Relaxed structures from a DFT study of one CH4 molecule in amorphous SiO2 of ordinary density, built by bond switching

They can include metastable forms, forms that only their symmetry keeps from distorting, and reference structures, such as a clean host or a free molecule. Many lattices were held, and may come from another functional. Learned potentials proposed many of the starting structures, and made any amorphous part.

A cell of the film with one added CH4 (1 C, 4 H, 72 O and 36 Si atoms), relaxed in r2SCAN+rVV10:
113
Lattice="12.2998 -0.1893 0.2126 -0.1886 11.4573 0.0332 0.2144 0.0324 11.7593" pbc="T T T"
H 8.753 5.288 0.204
Si 1.792 5.151 0.361
O 5.406 11.359 0.357
O 2.474 6.602 0.557
O 6.719 9.047 0.622
O 8.168 -0.062 0.67
Si 9.78 -0.094 0.709
O 10.021 9.836 0.962
O 2.798 4.099 1.14
O 0.334 5.049 1.102
Si 6.121 7.596 1.062
Si 10.555 8.335 1.137
Si 6.62 10.609 1.085
O 4.621 7.792 1.619
Si 1.163 9.284 1.561
O 10.352 0.774 1.912
Si 3.17 7.172 1.914
O 12.002 8.404 1.857
O 9.577 7.526 2.124
O 1.228 10.806 2.131
O 7.028 6.995 2.258
O 2.217 8.383 2.405
O 6.281 10.671 2.661
O 11.308 3.018 2.757
Si 2.883 4.341 2.762
Si 12.262 4.303 2.803
O 3.284 5.918 2.962
Si 8.301 7.522 3.112
Si 10.945 1.508 3.196
O 1.368 4.075 3.291
Si 1.275 0.038 3.568
O 3.794 3.316 3.61
O 11.602 5.453 3.726
O 8.017 9.013 3.702
O 12.227 0.735 3.795
O 2.504 1.02 3.959
Si 6.867 10.101 4.053
O 9.788 1.512 4.295
O 8.56 6.541 4.354
O 1.006 10.25 4.622
Si 3.236 2.253 4.724
O 0.63 7.6 4.655
O 7.534 11.347 4.83
O 5.658 9.378 4.868
O 3.03 8.521 5.12
Si 8.538 1.211 5.237
Si 12.044 6.098 5.15
O 7.608 2.555 5.26
Si 1.431 8.846 5.29
O 4.507 1.696 5.58
O 2.216 3.022 5.726
O 0.609 5.213 5.788
Si 4.331 9.224 5.785
Si 9.103 6.305 5.856
O 10.702 6.536 5.943
O 8.831 4.75 6.211
O 3.783 10.687 6.173
Si 7.615 3.705 6.405
O 6.254 4.551 6.524
Si 1.142 3.899 6.55
Si 4.637 0.559 6.735
O 9.13 1.004 6.735
O 0.976 8.985 6.835
O 8.34 7.323 6.866
O 4.71 8.433 7.148
O 6.172 0.217 7.195
O 12.167 2.759 7.153
O 4.309 5.864 7.466
O 7.743 2.95 7.839
Si 5.381 4.742 7.873
O 7.683 9.67 7.933
O 3.753 0.976 8.023
O 1.824 4.36 7.953
Si 8.757 1.731 8.143
Si 4.039 7.311 8.115
O 4.677 3.361 8.232
Si 8.289 8.185 8.238
O 2.458 7.412 8.27
Si 1.285 8.498 8.334
Si 6.824 10.949 8.444
Si 11.638 2.24 8.595
O 11.976 0.671 8.794
O 10.056 2.409 8.793
O 9.755 8.119 8.893
O 8.044 0.591 9.04
Si 4.053 2.166 9.083
O 6.178 5.238 9.21
O 12.305 7.588 9.228
O 1.809 9.774 9.168
O 7.35 7.545 9.36
Si 1.615 3.808 9.459
O 4.741 7.398 9.575
O 5.766 10.576 9.615
O 2.671 2.618 9.77
O 12.395 3.067 9.774
Si 10.998 8.271 9.894
Si 6.151 6.681 9.958
O 11.285 9.841 9.955
Si 11.859 -0.099 10.209
O 5.132 1.614 10.157
H 9.125 5.055 10.205
O 1.859 4.955 10.549
Si 5.141 0.061 10.637
Si 1.965 10.459 10.615
O 0.994 0.13 10.755
O 3.42 11.081 10.765
O 10.668 0.524 11.115
H 8.431 3.782 11.234
C 9.175 4.58 11.188
H 10.174 4.165 11.334
O 10.788 7.703 11.405
O 6.313 6.612 11.56
O 1.778 9.341 11.759

A cell of the film with one added CH4 (1 C, 4 H, 72 O and 36 Si atoms), relaxed in r2SCAN+rVV10:
113
Lattice="12.2998 -0.1893 0.2126 -0.1886 11.4573 0.0332 0.2144 0.0324 11.7593" pbc="T T T"
Si 1.758 5.116 0.362
O 5.372 11.32 0.36
O 2.437 6.57 0.559
O 6.69 9.01 0.621
O 8.136 -0.098 0.68
Si 9.748 -0.127 0.714
H 8.333 4.275 0.91
O 9.992 9.803 0.963
O 2.767 4.069 1.142
O 0.3 5.013 1.102
Si 6.092 7.56 1.063
Si 10.519 8.299 1.138
Si 6.588 10.571 1.089
O 4.588 7.76 1.611
Si 1.125 9.249 1.563
O 10.326 0.74 1.913
Si 3.137 7.141 1.913
O 11.967 8.363 1.857
O 9.539 7.492 2.124
O 1.185 10.771 2.135
O 6.99 6.963 2.267
O 2.185 8.353 2.404
O 6.246 10.627 2.664
O 11.276 2.985 2.765
Si 2.851 4.311 2.764
Si 12.229 4.272 2.804
O 3.255 5.887 2.961
Si 8.267 7.487 3.116
Si 10.911 1.475 3.2
O 1.336 4.049 3.293
Si 1.239 0.005 3.572
O 3.76 3.285 3.613
O 11.57 5.422 3.726
O 7.987 8.977 3.711
O 12.191 0.702 3.805
O 2.469 0.988 3.958
Si 6.834 10.063 4.059
O 9.748 1.479 4.293
O 8.529 6.504 4.356
O 0.976 10.217 4.627
Si 3.201 2.221 4.725
O 0.595 7.568 4.657
O 7.498 11.313 4.832
O 5.626 9.34 4.875
O 2.997 8.486 5.125
Si 8.501 1.178 5.239
Si 12.011 6.065 5.152
O 7.57 2.521 5.261
Si 1.399 8.812 5.293
O 4.471 1.664 5.583
O 2.179 2.987 5.727
O 0.578 5.181 5.79
Si 4.298 9.19 5.79
Si 9.07 6.268 5.858
O 10.669 6.499 5.947
O 8.796 4.713 6.213
O 3.751 10.655 6.173
Si 7.578 3.671 6.408
O 6.218 4.518 6.528
Si 1.107 3.866 6.552
Si 4.603 0.527 6.737
O 9.097 0.975 6.736
O 0.945 8.95 6.838
O 8.307 7.287 6.868
O 6.138 0.185 7.197
O 12.13 2.73 7.156
O 4.675 8.402 7.157
O 4.276 5.834 7.473
O 7.703 2.913 7.841
Si 5.346 4.708 7.878
O 7.645 9.634 7.933
O 3.721 0.942 8.026
O 1.79 4.326 7.955
Si 8.722 1.699 8.145
Si 4.006 7.28 8.123
O 4.641 3.328 8.239
Si 8.254 8.151 8.238
O 2.426 7.381 8.281
Si 1.251 8.467 8.338
Si 6.79 10.915 8.445
Si 11.6 2.212 8.598
O 11.934 0.642 8.797
O 10.017 2.383 8.797
O 9.722 8.093 8.893
O 8.013 0.555 9.041
Si 4.019 2.132 9.087
O 6.146 5.201 9.215
O 12.271 7.559 9.23
O 1.773 9.746 9.17
O 7.32 7.508 9.362
Si 1.58 3.773 9.461
O 4.711 7.364 9.584
O 5.732 10.544 9.616
O 2.635 2.582 9.773
O 12.36 3.036 9.778
Si 10.963 8.242 9.894
Si 6.121 6.645 9.962
O 11.252 9.811 9.96
Si 11.823 -0.128 10.212
O 5.096 1.579 10.162
O 1.83 4.921 10.549
Si 5.107 0.026 10.641
Si 1.928 10.43 10.617
O 0.96 0.104 10.755
O 3.386 11.046 10.769
H 8.144 3.921 10.976
O 10.631 0.493 11.118
H 9.431 5.103 11.341
O 10.748 7.668 11.404
O 6.29 6.572 11.564
H 9.697 3.375 11.665
C 8.954 4.175 11.664
O 1.737 9.312 11.76

A cell of the film with one added CH4 (1 C, 4 H, 72 O and 36 Si atoms), relaxed in r2SCAN+rVV10:
113
Lattice="12.2998 -0.1893 0.2126 -0.1886 11.4573 0.0332 0.2144 0.0324 11.7593" pbc="T T T"
O 1.484 9.389 0.065
O 5.587 -0.07 0.267
H 2.031 1.721 0.324
H 0.529 2.687 0.268
Si 1.71 5.227 0.376
O 8.172 -0.069 0.649
O 2.383 6.686 0.563
O 6.7 9.069 0.575
Si 9.787 -0.026 0.66
H 0.483 1.029 0.845
C 1.085 1.927 0.818
Si 6.058 7.635 1.009
O 10.122 9.952 1.03
Si 6.601 10.63 1.044
O 0.255 5.124 1.125
Si 10.504 8.396 1.142
O 2.762 4.226 1.153
O 4.559 7.883 1.552
Si 1.079 9.29 1.617
O 10.333 0.978 1.768
H 1.285 2.269 1.83
Si 3.128 7.243 1.903
O 11.952 8.335 1.859
O 9.47 7.622 2.095
O 6.942 7.016 2.213
O 1.086 10.78 2.248
O 2.172 8.425 2.442
O 6.225 10.69 2.613
Si 2.843 4.448 2.775
Si 12.194 4.406 2.839
O 11.235 3.122 2.879
O 3.301 6.007 2.964
Si 8.201 7.554 3.086
Si 10.839 1.584 3.159
O 1.322 4.239 3.317
Si 1.129 0.097 3.636
O 3.712 3.373 3.606
O 11.514 5.562 3.734
O 7.89 9.02 3.716
O 12.061 0.761 3.818
O 2.349 1.113 3.977
Si 6.74 10.114 4.032
O 9.598 1.487 4.157
O 8.487 6.558 4.309
Si 3.131 2.328 4.725
O 0.47 7.733 4.659
O 5.506 9.396 4.818
O 0.884 10.375 4.763
O 7.383 11.353 4.838
Si 8.411 1.222 5.182
O 7.493 2.572 5.207
Si 11.94 6.199 5.163
O 2.871 8.578 5.153
Si 1.286 8.935 5.354
O 4.397 1.739 5.567
O 2.143 3.133 5.728
O 0.541 5.339 5.799
Si 8.999 6.326 5.822
Si 4.204 9.254 5.776
O 10.588 6.592 5.962
O 8.758 4.759 6.147
O 3.692 10.727 6.167
Si 7.535 3.724 6.346
Si 1.063 4.01 6.546
O 6.186 4.582 6.467
Si 4.545 0.601 6.717
O 9.065 1.058 6.662
O 8.2 7.324 6.828
O 0.819 9.015 6.899
O 12.079 2.871 7.117
O 4.58 8.443 7.13
O 6.085 0.267 7.166
O 4.239 5.857 7.385
O 7.663 2.976 7.783
Si 5.32 4.757 7.819
O 7.626 9.713 7.86
O 3.661 1.005 8.011
O 1.736 4.439 7.962
Si 3.903 7.28 8.048
Si 8.691 1.768 8.082
O 2.309 7.291 8.126
O 4.642 3.366 8.19
Si 8.162 8.204 8.189
Si 1.179 8.405 8.339
Si 6.76 10.984 8.388
Si 11.56 2.297 8.541
O 11.876 0.715 8.666
O 9.976 2.462 8.747
O 9.609 8.056 8.885
O 7.989 0.621 8.978
Si 3.987 2.201 9.057
O 6.102 5.277 9.156
O 12.188 7.524 9.245
O 1.857 9.569 9.218
O 7.148 7.645 9.287
Si 1.535 3.86 9.456
O 4.556 7.359 9.536
O 5.714 10.598 9.565
O 2.623 2.694 9.744
O 12.329 3.075 9.746
O 11.184 9.837 9.745
Si 10.877 8.27 9.843
Si 6.008 6.718 9.905
Si 11.789 -0.119 10.045
O 5.049 1.629 10.138
O 0.953 0.064 10.517
Si 5.092 0.072 10.599
O 1.754 4.995 10.569
Si 1.936 10.406 10.582
O 3.379 11.06 10.745
O 10.642 0.494 11.013
O 10.671 7.811 11.39
O 6.216 6.654 11.504

A cell of the film with one added CH4 (1 C, 4 H, 72 O and 36 Si atoms), relaxed in r2SCAN+rVV10:
113
Lattice="12.2998 -0.1893 0.2126 -0.1886 11.4573 0.0332 0.2144 0.0324 11.7593" pbc="T T T"
Si 1.907 5.079 0.38
O 5.519 11.29 0.386
O 2.585 6.533 0.575
O 6.835 8.978 0.644
O 8.093 11.328 0.731
Si 9.704 11.292 0.776
H 8.834 4.257 1.011
O 10.128 9.761 0.982
O 0.448 4.976 1.119
Si 6.237 7.527 1.086
Si 6.735 10.539 1.112
O 2.915 4.031 1.16
Si 10.66 8.259 1.157
O 4.732 7.724 1.628
Si 1.268 9.211 1.581
Si 3.282 7.104 1.93
O 12.11 8.326 1.875
O 10.461 0.686 1.958
O 9.684 7.45 2.144
O 1.329 10.732 2.155
O 7.131 6.933 2.293
O 2.327 8.313 2.422
Si 0.078 4.42 2.607
O 6.399 10.595 2.689
O 11.43 2.94 2.774
Si 2.998 4.273 2.783
O 3.4 5.85 2.978
Si 8.413 7.451 3.139
Si 11.062 1.436 3.229
O 1.484 4.009 3.311
O 3.906 3.248 3.634
Si 1.2 11.421 3.626
O 11.716 5.379 3.743
O 8.14 8.942 3.732
O 12.342 0.663 3.832
O 2.621 0.946 3.976
Si 6.989 10.031 4.081
O 9.908 1.461 4.332
O 8.673 6.465 4.377
O 1.127 10.174 4.647
Si 3.347 2.18 4.745
O 0.749 7.524 4.676
O 5.781 9.31 4.899
O 7.659 11.28 4.852
O 3.153 8.447 5.14
Si 12.159 6.024 5.168
Si 8.655 1.147 5.266
O 7.719 2.487 5.288
Si 1.553 8.769 5.311
O 4.617 1.626 5.605
O 2.32 2.942 5.745
O 0.721 5.137 5.807
Si 4.45 9.154 5.811
Si 9.218 6.234 5.878
O 10.817 6.463 5.961
O 8.942 4.681 6.239
O 3.897 10.616 6.195
Si 7.724 3.637 6.433
Si 1.25 3.823 6.571
O 6.363 4.483 6.553
Si 4.751 0.488 6.758
O 9.244 0.939 6.765
O 8.458 7.258 6.885
O 1.103 8.906 6.858
O 6.286 0.147 7.218
O 12.272 2.69 7.179
O 4.826 8.365 7.176
O 4.424 5.798 7.503
O 7.848 2.879 7.866
Si 5.494 4.672 7.904
O 3.871 0.903 8.049
O 1.935 4.286 7.972
O 7.791 9.599 7.961
Si 8.866 1.665 8.173
Si 4.161 7.247 8.15
O 4.788 3.292 8.261
O 2.581 7.351 8.319
Si 8.408 8.117 8.258
Si 1.405 8.434 8.362
Si 6.935 10.88 8.47
Si 11.744 2.176 8.624
O 12.079 0.607 8.827
O 10.161 2.349 8.825
O 9.879 8.066 8.905
O 0.124 7.719 9.043
O 8.155 0.522 9.068
Si 4.165 2.095 9.109
O 6.296 5.162 9.241
O 1.919 9.72 9.189
O 7.485 7.461 9.385
Si 1.727 3.736 9.479
O 0.205 3.191 9.587
O 4.874 7.335 9.605
O 5.876 10.51 9.641
O 2.778 2.542 9.79
Si 11.113 8.21 9.917
Si 6.279 6.608 9.985
O 11.399 9.779 9.997
O 5.241 1.546 10.187
Si 11.782 11.298 10.278
O 1.979 4.884 10.567
Si 2.075 10.397 10.64
Si 5.254 -0.007 10.667
O 1.111 0.073 10.781
O 3.533 11.01 10.797
O 10.786 0.465 11.157
H 8.434 3.595 11.248
H 9.509 5.018 11.213
O 10.89 7.628 11.422
O 6.446 6.538 11.588
H 10.16 3.427 11.669
C 9.288 4.08 11.726
O 1.88 9.274 11.778

A cell of the film with one added CH4 (1 C, 4 H, 72 O and 36 Si atoms), relaxed in r2SCAN+rVV10:
113
Lattice="11.4736 -0.0579 0.1384 -0.0578 11.8644 0.1829 0.1383 0.1832 11.6445" pbc="T T T"
H 0.717 5.765 0.277
O 4.334 7.347 0.324
O 5.976 10.321 0.276
H 1.46 4.15 0.401
O 9.332 9.672 0.51
C 1.6 5.211 0.603
Si 4.912 3.165 0.724
O 6.488 2.847 0.777
O 9.495 4.342 0.757
Si 0.607 1.034 0.883
O 11.287 2.369 0.905
O 11.021 11.591 0.972
O 8.777 1.813 1.092
O 4.769 4.643 1.378
Si 9.898 2.94 1.475
O 4.083 2.074 1.603
O 2.149 8.306 1.586
H 1.739 5.358 1.675
Si 3.706 7.896 1.693
Si 10.221 10.368 1.655
Si 5.692 10.242 1.861
O 4.485 9.228 2.151
O 11.246 9.255 2.213
O 1.257 0.846 2.332
O 5.354 11.727 2.358
Si 1.185 8.931 2.73
O 6.949 9.68 2.691
Si 4.601 1.095 2.795
Si 4.864 5.429 2.801
O 3.869 6.696 2.775
O 9.256 10.879 2.866
O 10.137 3.213 3.035
O 6.356 6.012 3.178
O 1.875 10.262 3.34
O 3.393 0.541 3.714
O 5.618 1.949 3.704
O 8.916 5.43 3.719
Si 8.155 9.997 3.687
Si 1.841 11.836 3.705
O 1.013 7.797 3.862
O 4.468 4.364 3.976
Si 10.109 4.402 4.114
O 8.874 8.603 4.138
O 11.469 5.283 4.204
Si 7.416 5.487 4.294
Si 5.503 3.276 4.609
O 6.96 3.97 4.656
O 1.029 0.185 4.863
Si 0.401 6.696 4.857
O 7.636 10.674 5.088
O 10.812 9.928 5.276
O 9.845 3.652 5.513
Si 9.794 8.669 5.481
O 9.985 0.548 5.663
O 7.461 6.302 5.708
O 10.551 7.276 5.711
O 1.428 6.354 6.038
Si 11.179 11.362 5.957
O 5.049 2.821 6.085
O 7.429 1.772 6.368
Si 8.839 1.026 6.733
O 8.837 9.024 6.745
Si 7.753 10.223 6.672
O 5.321 0.305 6.828
Si 5.917 1.792 6.983
Si 9.786 3.65 7.117
Si 7.471 5.779 7.25
O 6.339 9.795 7.317
O 0.11 11.08 7.339
O 3.643 6.353 7.35
Si 2.059 6.669 7.478
O 8.584 4.641 7.552
O 6.008 5.182 7.574
O 8.297 11.482 7.557
O 9.551 2.135 7.674
O 11.228 4.105 7.657
O 3.782 10.195 7.734
O 1.954 8.239 7.855
Si 5.241 10.842 7.921
Si 4.59 5.451 8.28
O 7.744 6.998 8.257
O 5.735 2.232 8.548
O 3.848 4.049 8.502
O 1.364 5.804 8.67
Si 2.823 9.319 8.691
Si 0.399 11.117 8.921
Si 0.369 4.556 8.961
O 0.644 0.812 9.107
O 3.193 1.656 9.192
Si 4.38 2.754 9.295
O 1.74 10.312 9.36
O 5.595 11.231 9.463
O 1.155 3.317 9.642
O 4.771 6.154 9.727
O 3.838 8.625 9.746
Si 1.698 1.798 9.815
Si 7.862 7.284 9.839
O 10.639 10.402 9.84
O 10.564 4.926 10.002
O 9.115 8.261 10.101
O 8.04 10.618 10.11
O 6.472 7.989 10.325
Si 4.894 7.603 10.427
O 8.44 3.271 10.481
Si 9.341 9.791 10.547
O 8.16 5.897 10.63
Si 6.7 11.306 10.647
O 4.601 3.209 10.828
Si 9.202 4.681 10.838
O 7.153 0.953 10.907
O 1.851 1.326 11.36
Si 7.778 2.266 11.596
H 2.616 5.753 11.707

A cell of the film with one added CH4 (1 C, 4 H, 72 O and 36 Si atoms), relaxed in r2SCAN+rVV10:
113
Lattice="11.4736 -0.0579 0.1384 -0.0578 11.8644 0.1829 0.1383 0.1832 11.6445" pbc="T T T"
O 4.252 7.253 0.277
O 6.03 10.326 0.293
O 9.331 9.692 0.505
Si 4.955 3.125 0.723
O 6.539 2.849 0.794
O 9.533 4.358 0.755
Si 0.62 1.05 0.893
O 11.355 2.418 0.926
O 10.987 11.639 1.012
O 8.84 1.821 1.077
O 4.767 4.598 1.373
Si 9.944 2.96 1.474
O 4.135 2.014 1.583
Si 3.669 7.84 1.649
O 2.115 8.273 1.573
Si 10.2 10.391 1.666
Si 5.698 10.188 1.861
O 4.481 9.167 2.056
O 11.24 9.287 2.217
O 1.288 0.848 2.332
O 5.358 11.656 2.406
O 3.827 6.638 2.73
Si 1.179 8.936 2.72
O 6.929 9.604 2.716
Si 4.628 1.056 2.803
Si 4.847 5.394 2.791
O 9.211 10.861 2.875
O 10.141 3.219 3.041
O 6.329 6.001 3.182
O 1.904 10.257 3.311
O 3.411 0.536 3.728
O 5.646 1.924 3.698
O 8.901 5.431 3.707
Si 8.132 9.96 3.706
Si 1.863 11.826 3.701
O 1.002 7.818 3.868
O 4.462 4.327 3.966
Si 10.104 4.417 4.109
O 11.461 5.303 4.183
O 8.874 8.579 4.159
Si 7.404 5.484 4.291
H 5.339 8.201 4.481
Si 5.51 3.253 4.601
O 6.958 3.965 4.654
H 3.596 8.261 4.831
O 1.048 0.159 4.857
Si 0.403 6.701 4.853
C 4.578 8.629 5.134
H 4.597 9.719 5.058
O 7.614 10.636 5.111
O 10.808 9.922 5.272
O 9.852 3.674 5.513
Si 9.798 8.66 5.497
O 10.01 0.552 5.651
O 7.469 6.298 5.707
O 10.563 7.271 5.731
O 1.443 6.34 6.017
Si 11.191 11.351 5.95
O 5.058 2.793 6.076
H 4.773 8.33 6.161
O 7.454 1.771 6.344
Si 8.863 1.03 6.719
Si 7.764 10.215 6.702
O 5.367 0.285 6.825
O 8.85 9.016 6.767
Si 5.946 1.779 6.97
Si 9.807 3.658 7.117
Si 7.482 5.772 7.248
O 3.661 6.29 7.313
O 0.117 11.062 7.332
O 6.378 9.798 7.411
O 6.032 5.129 7.543
Si 2.09 6.647 7.451
O 8.621 4.663 7.564
O 8.329 11.489 7.55
O 9.565 2.142 7.664
O 11.257 4.09 7.655
O 2.011 8.222 7.813
O 3.792 10.238 7.77
Si 5.262 10.855 7.963
Si 4.614 5.403 8.249
O 7.706 6.994 8.265
O 5.772 2.212 8.537
O 3.872 4.008 8.5
O 1.396 5.794 8.655
Si 2.841 9.308 8.68
Si 0.411 11.103 8.913
Si 0.404 4.544 8.955
O 0.68 0.799 9.083
O 3.226 1.626 9.207
Si 4.418 2.719 9.294
O 1.731 10.266 9.357
O 5.593 11.269 9.502
O 1.192 3.307 9.643
O 4.81 6.127 9.679
O 3.866 8.602 9.716
Si 1.724 1.781 9.812
Si 7.861 7.284 9.846
O 10.644 10.413 9.842
O 10.609 4.923 10.004
O 9.107 8.274 10.091
O 8.047 10.632 10.092
Si 4.892 7.56 10.409
O 6.471 7.964 10.371
O 8.475 3.281 10.48
Si 9.343 9.803 10.542
O 8.198 5.901 10.625
Si 6.723 11.323 10.662
O 4.66 3.171 10.822
Si 9.241 4.69 10.835
O 7.19 0.965 10.92
O 1.849 1.294 11.354
Si 7.826 2.276 11.6

A cell of the film with one added CH4 (1 C, 4 H, 72 O and 36 Si atoms), relaxed in r2SCAN+rVV10:
113
Lattice="11.4736 -0.0579 0.1384 -0.0578 11.8644 0.1829 0.1383 0.1832 11.6445" pbc="T T T"
O 4.311 7.299 0.303
O 6.001 10.319 0.262
O 9.334 9.686 0.494
Si 4.945 3.144 0.732
O 6.523 2.836 0.803
O 9.508 4.34 0.798
Si 0.623 1.04 0.886
O 11.34 2.402 0.939
O 11.003 11.622 0.986
O 8.823 1.8 1.086
O 4.779 4.625 1.377
Si 9.929 2.934 1.498
O 4.114 2.05 1.605
O 2.136 8.244 1.571
Si 10.218 10.377 1.646
Si 3.703 7.867 1.673
Si 5.7 10.219 1.842
O 4.475 9.216 2.096
O 11.252 9.262 2.187
O 1.296 0.819 2.319
O 5.389 11.705 2.355
Si 1.18 8.901 2.705
O 6.941 9.634 2.681
Si 4.625 1.064 2.796
Si 4.888 5.419 2.796
O 3.889 6.681 2.767
O 9.243 10.857 2.861
O 10.14 3.179 3.067
O 6.38 6.004 3.171
O 1.908 10.218 3.298
O 3.422 0.483 3.702
O 5.628 1.922 3.718
O 8.943 5.42 3.716
Si 8.147 9.965 3.675
Si 1.868 11.786 3.682
O 0.982 7.784 3.849
O 4.501 4.354 3.972
Si 10.122 4.383 4.131
O 8.867 8.572 4.126
O 11.489 5.256 4.211
Si 7.442 5.474 4.285
H 2.088 2.936 4.469
Si 5.533 3.264 4.603
O 6.995 3.95 4.629
O 1.046 0.1 4.832
Si 0.393 6.682 4.854
O 7.629 10.646 5.077
O 10.795 9.89 5.283
O 9.848 3.657 5.539
Si 9.776 8.633 5.476
C 1.951 2.916 5.553
O 10.019 0.532 5.655
O 7.487 6.28 5.707
O 10.532 7.239 5.706
H 0.899 2.744 5.774
Si 11.193 11.321 5.946
H 2.55 2.113 5.983
H 2.266 3.874 5.965
O 1.419 6.374 6.044
O 5.101 2.833 6.09
O 7.462 1.754 6.361
Si 8.87 1.003 6.724
O 8.813 8.985 6.735
Si 7.75 10.203 6.661
O 5.336 0.312 6.822
Si 5.953 1.791 6.982
Si 9.776 3.637 7.143
Si 7.473 5.763 7.25
O 3.636 6.332 7.332
O 6.336 9.796 7.32
O 0.134 11.056 7.329
O 6.002 5.176 7.542
Si 2.061 6.672 7.48
O 8.323 11.456 7.536
O 8.559 4.606 7.575
O 9.573 2.109 7.677
O 11.196 4.122 7.705
O 3.783 10.216 7.737
O 1.974 8.24 7.863
Si 5.247 10.854 7.922
Si 4.594 5.44 8.262
O 7.743 6.972 8.27
O 5.768 2.228 8.548
O 3.867 4.035 8.509
O 1.374 5.805 8.676
Si 2.838 9.326 8.696
Si 0.418 11.12 8.911
Si 0.378 4.562 8.988
O 0.672 0.82 9.072
O 3.22 1.651 9.2
Si 4.412 2.743 9.298
O 1.751 10.311 9.371
O 5.606 11.25 9.46
O 1.18 3.323 9.653
O 4.791 6.155 9.697
O 3.866 8.633 9.739
Si 1.718 1.798 9.806
Si 7.875 7.282 9.847
O 10.651 10.422 9.835
O 10.605 4.942 10.065
O 9.122 8.274 10.079
O 8.052 10.632 10.088
O 6.484 7.98 10.342
Si 4.904 7.591 10.419
O 8.467 3.286 10.501
Si 9.351 9.804 10.53
Si 6.717 11.318 10.639
O 8.192 5.912 10.66
O 4.648 3.189 10.831
O 7.178 0.962 10.908
Si 9.228 4.694 10.877
O 1.85 1.307 11.346
Si 7.812 2.266 11.606

A cell of the film with one added CH4 (1 C, 4 H, 72 O and 36 Si atoms), relaxed in r2SCAN+rVV10:
113
Lattice="11.4736 -0.0579 0.1384 -0.0578 11.8644 0.1829 0.1383 0.1832 11.6445" pbc="T T T"
O 4.278 7.277 0.317
O 5.99 10.339 0.291
H 11.099 7.079 0.369
O 9.375 9.655 0.52
Si 4.945 3.139 0.728
O 9.545 4.351 0.72
O 6.534 2.884 0.808
Si 0.629 1.041 0.886
O 11.362 2.41 0.936
O 8.832 1.821 1.035
O 10.99 11.644 0.966
Si 9.939 2.953 1.449
O 4.733 4.607 1.386
O 4.137 2.015 1.583
O 2.169 8.321 1.624
Si 3.708 7.857 1.7
Si 10.235 10.398 1.661
Si 5.719 10.205 1.874
O 4.536 9.161 2.139
O 11.298 9.338 2.243
O 1.286 0.798 2.323
O 5.364 11.665 2.427
O 6.984 9.635 2.684
Si 4.631 1.069 2.811
Si 4.842 5.393 2.809
O 3.84 6.653 2.78
Si 1.215 8.955 2.767
O 9.255 10.885 2.87
O 10.114 3.217 3.019
O 6.332 5.986 3.18
O 1.944 10.251 3.406
O 3.408 0.573 3.742
O 5.656 1.938 3.697
O 8.896 5.428 3.716
Si 8.176 9.975 3.689
Si 1.87 11.835 3.727
O 0.998 7.801 3.866
O 4.458 4.326 3.984
Si 10.093 4.401 4.102
O 8.912 8.588 4.137
O 11.454 5.283 4.184
Si 7.4 5.482 4.299
Si 5.508 3.253 4.617
O 6.953 3.969 4.686
Si 0.406 6.681 4.848
O 1.034 0.197 4.866
O 7.641 10.639 5.091
O 10.833 9.921 5.275
O 9.838 3.642 5.497
Si 9.822 8.657 5.487
O 9.987 0.538 5.653
O 7.454 6.308 5.708
O 10.574 7.262 5.732
O 1.46 6.321 6
Si 11.186 11.359 5.951
O 5.041 2.777 6.081
O 7.426 1.74 6.339
Si 8.838 1.009 6.721
O 8.861 9.007 6.748
Si 7.769 10.199 6.676
O 5.331 0.266 6.829
Si 5.923 1.756 6.973
Si 9.796 3.636 7.102
Si 7.482 5.774 7.247
O 3.677 6.311 7.317
O 6.363 9.765 7.337
O 0.108 11.074 7.333
Si 2.093 6.628 7.44
O 8.628 4.667 7.544
O 11.261 4.04 7.625
O 6.037 5.132 7.57
O 8.307 11.465 7.554
O 9.531 2.129 7.663
O 3.805 10.156 7.737
O 1.978 8.195 7.833
Si 5.258 10.811 7.933
Si 4.615 5.414 8.264
O 7.708 6.999 8.259
O 5.763 2.199 8.538
O 3.875 4.014 8.501
O 1.401 5.743 8.614
Si 2.829 9.282 8.679
Si 0.396 4.51 8.925
Si 0.413 11.109 8.91
O 0.68 0.802 9.09
O 3.229 1.629 9.206
Si 4.417 2.724 9.296
O 1.746 10.285 9.331
O 5.609 11.215 9.472
O 1.189 3.299 9.648
O 4.785 6.128 9.705
Si 1.73 1.778 9.815
Si 7.846 7.301 9.837
O 3.827 8.592 9.752
O 10.653 10.416 9.844
O 10.583 4.889 9.948
O 9.067 8.317 10.065
O 8.075 10.7 10.155
H 11.465 7.392 10.251
Si 4.875 7.564 10.432
O 6.451 7.972 10.358
O 8.429 3.299 10.46
O 8.209 5.927 10.622
Si 9.352 9.821 10.557
Si 6.702 11.336 10.665
O 4.659 3.181 10.825
Si 9.229 4.691 10.808
O 7.109 0.996 10.922
H 1.325 6.868 11.144
C 0.477 7.553 11.08
H 0.837 8.573 11.21
O 1.867 1.298 11.358
Si 7.792 2.294 11.588
